Relaxed structures from a DFT study of these cases:
- Ni in place of one Ir atom 0.6 Å below the Si-terminated IrSi(011) surface; axes b < a < c
- Ni in place of one Ir atom 0.8 Å below the Si-terminated IrSi(011) surface; axes b < a < c
- Ni in place of one Ir atom 3.5 Å below the Si-terminated IrSi(011) surface; axes b < a < c

They can include metastable forms, forms that only their symmetry keeps from distorting, and reference structures, such as a clean host or a free molecule. Many lattices were held, and may come from another functional. Learned potentials proposed many of the starting structures, and made any amorphous part.

A slab (31 Ir, 1 Ni and 32 Si atoms), relaxed in rev-vdW-DF2 with the first 20 atoms held:
64
Lattice="9.0045 0 0 -2.1388 8.7468 0 0 0 24.1" pbc="T T F"
Si 1.628 0.965 5.5
Si 7.384 2.563 5.5
Si 5.061 5.339 5.5
Si 1.812 6.936 5.5
Ir 3.87 0.513 6.288
Ir 8.356 0.492 6.288
Ir 2.784 4.865 6.288
Ir 7.303 4.887 6.288
Ir 0.675 2.987 6.55
Ir 5.194 3.008 6.55
Ir -0.377 7.381 6.55
Ir 4.108 7.36 6.55
Si 6.166 0.937 7.338
Si 2.918 2.535 7.338
Si 0.594 5.311 7.338
Si 6.351 6.908 7.338
Si 2.835 0.018 8.418
Si 8.591 1.615 8.418
Si 6.268 4.391 8.418
Si 3.02 5.989 8.418
Ir -0.481 3.93 9.234
Ir 4.001 3.913 9.24
Ir -1.569 8.287 9.244
Ir 2.952 8.304 9.233
Ir 1.888 2.033 9.467
Ir 6.413 2.062 9.459
Ir 0.84 6.433 9.451
Ir 5.319 6.407 9.457
Si 4.146 1.585 10.238
Si -1.429 5.958 10.239
Si 1.803 4.358 10.257
Si 5.234 8.727 10.255
Si 0.773 0.69 11.348
Si 7.464 3.454 11.346
Si 4.214 5.064 11.34
Si 1.892 7.819 11.344
Ir 5.183 2.991 12.133
Ir -0.387 7.36 12.121
Ir 0.683 3 12.164
Ir 4.124 7.37 12.156
Ir 3.074 1.106 12.32
Ir 6.508 5.485 12.321
Ir 7.582 1.12 12.354
Ir 2.022 5.482 12.374
Si 2.997 3.417 13.126
Si 6.42 7.793 13.149
Si 5.308 0.66 13.165
Si -0.265 5.051 13.179
Si -0.338 2.431 14.322
Si 5.487 4.109 14.298
Si 3.103 6.759 14.317
Si -0.068 8.475 14.291
Ir 2.035 2.123 14.94
Ir 6.398 1.953 15.036
Ir 0.871 6.289 15.049
Ir 5.397 6.4 14.962
Ni 3.279 4.528 15.13
Ir 4.291 0.101 15.224
Ir 8.851 0.16 15.213
Ir 7.719 4.484 15.244
Si 4.212 2.464 15.796
Si 1 4.055 15.807
Si -1.335 6.836 15.827
Si 4.404 8.4 15.821

A slab (31 Ir, 1 Ni and 32 Si atoms), relaxed in rev-vdW-DF2 with the first 20 atoms held:
64
Lattice="9.0045 0 0 -2.1388 8.7468 0 0 0 24.1" pbc="T T F"
Si 1.628 0.965 5.5
Si 7.384 2.563 5.5
Si 5.061 5.339 5.5
Si 1.812 6.936 5.5
Ir 3.87 0.513 6.288
Ir 8.356 0.492 6.288
Ir 2.784 4.865 6.288
Ir 7.303 4.887 6.288
Ir 0.675 2.987 6.55
Ir 5.194 3.008 6.55
Ir -0.377 7.381 6.55
Ir 4.108 7.36 6.55
Si 6.166 0.937 7.338
Si 2.918 2.535 7.338
Si 0.594 5.311 7.338
Si 6.351 6.908 7.338
Si 2.835 0.018 8.418
Si 8.591 1.615 8.418
Si 6.268 4.391 8.418
Si 3.02 5.989 8.418
Ir -0.48 3.932 9.233
Ir 4 3.915 9.249
Ir -1.571 8.282 9.232
Ir 2.953 8.302 9.242
Ir 1.888 2.031 9.453
Ir 6.41 2.061 9.452
Ir 0.843 6.432 9.46
Ir 5.318 6.403 9.463
Si 4.141 1.586 10.234
Si -1.428 5.963 10.229
Si 1.806 4.358 10.256
Si 5.235 8.725 10.25
Si 0.774 0.684 11.339
Si 7.442 3.458 11.336
Si 4.2 5.065 11.36
Si 1.892 7.822 11.354
Ir 0.683 3.01 12.097
Ir 5.175 2.996 12.131
Ir -0.384 7.368 12.139
Ir 4.125 7.377 12.164
Ir 3.067 1.119 12.311
Ir 7.583 1.13 12.337
Ir 6.501 5.494 12.309
Ir 2.001 5.508 12.387
Si -0.269 5.043 13.13
Si 6.424 7.812 13.149
Si 5.304 0.672 13.173
Si 2.967 3.407 13.162
Si -0.259 2.414 14.288
Si 5.551 4.093 14.292
Si 3.087 6.796 14.333
Si 0.01 8.425 14.305
Ir 6.467 1.95 15.011
Ir 2.052 2.004 15.031
Ni 0.868 6.327 14.986
Ir 5.455 6.407 14.964
Ir 8.899 0.149 15.23
Ir 7.831 4.524 15.24
Ir 3.27 4.555 15.205
Ir 4.331 0.084 15.259
Si 4.283 2.474 15.828
Si 1.033 4.028 15.796
Si -1.292 6.815 15.772
Si 4.46 8.405 15.815

A slab (31 Ir, 1 Ni and 32 Si atoms), relaxed in rev-vdW-DF2 with the first 20 atoms held:
64
Lattice="9.0045 0 0 -2.1388 8.7468 0 0 0 24.1" pbc="T T F"
Si 1.628 0.965 5.5
Si 7.384 2.563 5.5
Si 5.061 5.339 5.5
Si 1.812 6.936 5.5
Ir 3.87 0.513 6.288
Ir 8.356 0.492 6.288
Ir 2.784 4.865 6.288
Ir 7.303 4.887 6.288
Ir 0.675 2.987 6.55
Ir 5.194 3.008 6.55
Ir -0.377 7.381 6.55
Ir 4.108 7.36 6.55
Si 6.166 0.937 7.338
Si 2.918 2.535 7.338
Si 0.594 5.311 7.338
Si 6.351 6.908 7.338
Si 2.835 0.018 8.418
Si 8.591 1.615 8.418
Si 6.268 4.391 8.418
Si 3.02 5.989 8.418
Ir -0.48 3.925 9.223
Ir 4.005 3.91 9.246
Ir -1.564 8.277 9.235
Ir 2.935 8.31 9.257
Ir 1.883 2.037 9.453
Ir 6.409 2.049 9.454
Ir 0.849 6.423 9.464
Ir 5.318 6.408 9.468
Si -1.42 5.953 10.223
Si 5.247 8.729 10.243
Si 4.111 1.581 10.273
Si 1.801 4.344 10.254
Si 0.816 0.701 11.334
Si 7.489 3.442 11.337
Si 4.212 5.074 11.346
Si 1.903 7.833 11.365
Ir 5.148 2.943 12.068
Ir -0.352 7.428 12.103
Ir 0.755 2.962 12.169
Ir 4.136 7.381 12.178
Ni 3.128 1.08 12.348
Ir 7.583 1.141 12.327
Ir 2.009 5.508 12.345
Ir 6.538 5.472 12.303
Si 3.008 3.386 13.11
Si 6.446 7.81 13.131
Si 5.328 0.709 13.187
Si -0.249 5.03 13.187
Si -0.297 2.379 14.318
Si 5.55 4.029 14.27
Si 3.129 6.762 14.325
Si -0.029 8.411 14.278
Ir 2.043 1.99 14.884
Ir 5.468 6.373 14.923
Ir 6.465 1.893 15.079
Ir 0.884 6.263 15.052
Ir 4.311 0.07 15.232
Ir 8.893 0.113 15.22
Ir 3.317 4.489 15.185
Ir 7.764 4.426 15.26
Si 4.262 2.419 15.806
Si 1.036 3.973 15.803
Si -1.303 6.783 15.821
Si 4.459 8.355 15.806
